Relaxed structures: Pm-3m AuZn(110) on Fm-3m Ag(100)

6 cells of AuZn(110) on 10 of Ag(100), with [001] along [01-2]; the film is strained by +2.8% and −3.1% in the plane and +0.8% along its normal. The learned potential PET-MAD placed the film on the substrate, for up to three pairs of terminations. DFT then relaxed up to 6 Å on each side of the interface, with the rest of the substrate held and the rest of the film rigid, and the same atoms of each slab alone.

The interface (60 Ag, 36 Au and 36 Zn atoms), relaxed in r2SCAN+rVV10:
132
Lattice="2.8869 8.6606 0 -8.6606 2.8869 0 0 0 38.4" pbc="T T F"
Ag -4.333 1.445 7.355
Ag -1.446 1.445 7.355
Ag -7.22 4.332 7.355
Ag -4.333 4.332 7.355
Ag -1.446 4.332 7.355
Ag 1.441 4.332 7.355
Ag -4.333 7.219 7.355
Ag -1.446 7.219 7.355
Ag 1.441 7.219 7.355
Ag -4.333 10.106 7.355
Ag -0.002 0 9.362
Ag -5.776 2.887 9.362
Ag -2.889 2.887 9.362
Ag -0.002 2.887 9.362
Ag -5.775 5.774 9.362
Ag -2.889 5.774 9.362
Ag -0.002 5.774 9.362
Ag -5.775 8.661 9.362
Ag -2.889 8.661 9.362
Ag -0.002 8.661 9.362
Ag -4.33 1.445 11.408
Ag -1.443 1.445 11.408
Ag -7.216 4.332 11.408
Ag -4.33 4.332 11.408
Ag -1.443 4.332 11.408
Ag 1.444 4.332 11.408
Ag -4.33 7.219 11.408
Ag -1.443 7.219 11.408
Ag 1.444 7.219 11.408
Ag -4.33 10.106 11.408
Ag 0.005 0.014 13.466
Ag -5.765 2.912 13.48
Ag -2.89 2.896 13.482
Ag -0.005 2.901 13.478
Ag -5.763 5.787 13.488
Ag -2.888 5.772 13.493
Ag -0.006 5.768 13.483
Ag -0.006 8.649 13.475
Ag -5.761 8.659 13.479
Ag -2.885 8.654 13.478
Ag -1.455 1.435 15.522
Ag -7.229 4.381 15.54
Ag 1.466 7.209 15.507
Ag -4.311 10.148 15.516
Ag -1.449 10.096 15.515
Ag -1.469 4.319 15.593
Ag -4.331 4.362 15.606
Ag -7.204 7.227 15.553
Ag -4.294 7.234 15.601
Ag -1.448 7.176 15.578
Ag 0.07 8.543 17.549
Ag -0.037 0.067 17.624
Ag -3.005 2.727 17.607
Ag -0.089 2.875 17.603
Ag -5.856 2.972 17.576
Ag 0.103 5.703 17.618
Ag -5.679 8.787 17.556
Ag -2.787 8.758 17.619
Ag -2.882 5.735 17.732
Ag -5.778 5.905 17.657
Zn 1.342 7.191 19.639
Zn -1.191 1.371 19.704
Au -7.154 4.661 19.763
Au -4.55 10.387 19.783
Zn 0.168 4.122 19.899
Au -1.281 6.371 19.948
Zn -5.039 2.879 20.015
Zn -4.418 5.556 19.974
Zn -3.295 8.077 20.035
Au -0.862 9.248 19.995
Au -2.507 3.719 20.074
Au -5.949 7.718 20.053
Au 0.661 5.673 22.037
Au 1.486 8.523 21.963
Zn -3.083 2.03 22.124
Au -0.488 2.673 22.061
Zn -7.417 3.383 22.059
Zn -6.561 6.185 22.065
Zn -5.438 9.333 22.113
Au -2.813 9.906 22.111
Zn -2.017 5.022 22.23
Zn -1.16 7.74 22.205
Au -4.752 4.197 22.267
Au -3.948 7.025 22.307
Zn -1.252 1.359 24.313
Zn -0.225 4.297 24.286
Zn 0.702 7.171 24.306
Au -6.274 7.886 24.344
Zn -5.579 2.811 24.367
Au -2.833 3.537 24.395
Au -7.294 4.984 24.357
Au -1.942 6.45 24.436
Zn -3.649 8.661 24.377
Au -0.97 9.332 24.37
Au -5.339 10.795 24.378
Zn -4.657 5.694 24.45
Zn -3.167 2.034 26.581
Au -0.52 2.756 26.581
Zn -7.497 3.478 26.581
Au -4.851 4.2 26.581
Zn -2.205 4.921 26.581
Au 0.442 5.643 26.581
Zn -6.535 6.365 26.581
Au -3.888 7.087 26.581
Zn -1.242 7.808 26.581
Au 1.404 8.53 26.581
Zn -5.572 9.252 26.581
Au -2.926 9.973 26.581
Zn -1.002 1.312 28.83
Zn -5.332 2.755 28.83
Au -2.685 3.479 28.789
Zn -0.04 4.198 28.83
Au -7.015 4.922 28.789
Zn -4.37 5.642 28.83
Au -1.723 6.366 28.789
Zn 0.923 7.085 28.83
Au -6.053 7.809 28.789
Zn -3.408 8.529 28.83
Au -0.76 9.253 28.789
Au -5.091 10.696 28.789
Au -0.521 2.754 31.05
Au -4.852 4.198 31.05
Au 0.441 5.641 31.05
Au -3.889 7.085 31.05
Au 1.403 8.528 31.05
Au -2.927 9.972 31.05
Zn -3.168 2.033 31.113
Zn -7.498 3.476 31.113
Zn -2.205 4.919 31.113
Zn -6.536 6.363 31.113
Zn -1.243 7.806 31.113
Zn -5.573 9.25 31.113

The strained slab of Pm-3m AuZn(110) alone (36 Au and 36 Zn atoms), relaxed in r2SCAN+rVV10:
72
Lattice="2.8869 8.6606 0 -8.6606 2.8869 0 0 0 25.6" pbc="T T F"
Zn -0.972 1.312 7.184
Zn -5.3 2.761 7.186
Au -2.651 3.479 7.206
Zn -0.01 4.194 7.184
Au -6.982 4.92 7.207
Zn -4.34 5.65 7.184
Au -1.694 6.363 7.207
Zn 0.952 7.097 7.186
Au -6.026 7.812 7.207
Zn -3.382 8.522 7.185
Au -0.732 9.254 7.21
Au -5.062 10.695 7.206
Zn -3.179 2.054 9.398
Zn -7.508 3.489 9.397
Zn -2.215 4.936 9.399
Zn -6.547 6.379 9.396
Zn -1.253 7.819 9.397
Zn -5.583 9.269 9.398
Au -0.534 2.77 9.502
Au -4.866 4.219 9.501
Au 0.429 5.658 9.492
Au -3.906 7.103 9.509
Au 1.386 8.549 9.507
Au -2.938 9.986 9.492
Zn -1.187 1.389 11.715
Zn -5.519 2.825 11.708
Au -2.856 3.546 11.668
Zn -0.224 4.274 11.709
Au -7.183 4.987 11.667
Zn -4.556 5.715 11.715
Au -1.894 6.432 11.668
Zn 0.735 7.155 11.71
Au -6.222 7.875 11.666
Zn -3.593 8.608 11.712
Au -0.928 9.318 11.665
Au -5.264 10.764 11.668
Zn -3.107 2.026 13.91
Au -0.46 2.747 13.91
Zn -7.437 3.469 13.91
Au -4.791 4.191 13.91
Zn -2.144 4.912 13.91
Au 0.502 5.634 13.91
Zn -6.475 6.356 13.91
Au -3.828 7.078 13.91
Zn -1.182 7.799 13.91
Au 1.464 8.521 13.91
Zn -5.512 9.243 13.91
Au -2.866 9.965 13.91
Au -2.625 3.47 16.118
Au -6.955 4.914 16.118
Au -1.662 6.357 16.118
Au -5.993 7.8 16.118
Au -0.7 9.244 16.118
Au -5.031 10.687 16.118
Zn -0.942 1.303 16.159
Zn -5.272 2.746 16.159
Zn 0.021 4.19 16.159
Zn -4.31 5.633 16.159
Zn 0.983 7.077 16.159
Zn -3.348 8.52 16.159
Zn -3.108 2.024 18.443
Au -0.461 2.746 18.38
Zn -7.438 3.467 18.443
Au -4.792 4.189 18.38
Zn -2.145 4.911 18.443
Au 0.501 5.633 18.38
Zn -6.476 6.354 18.443
Au -3.829 7.076 18.38
Zn -1.183 7.798 18.443
Au 1.463 8.519 18.38
Zn -5.513 9.241 18.443
Au -2.867 9.963 18.38
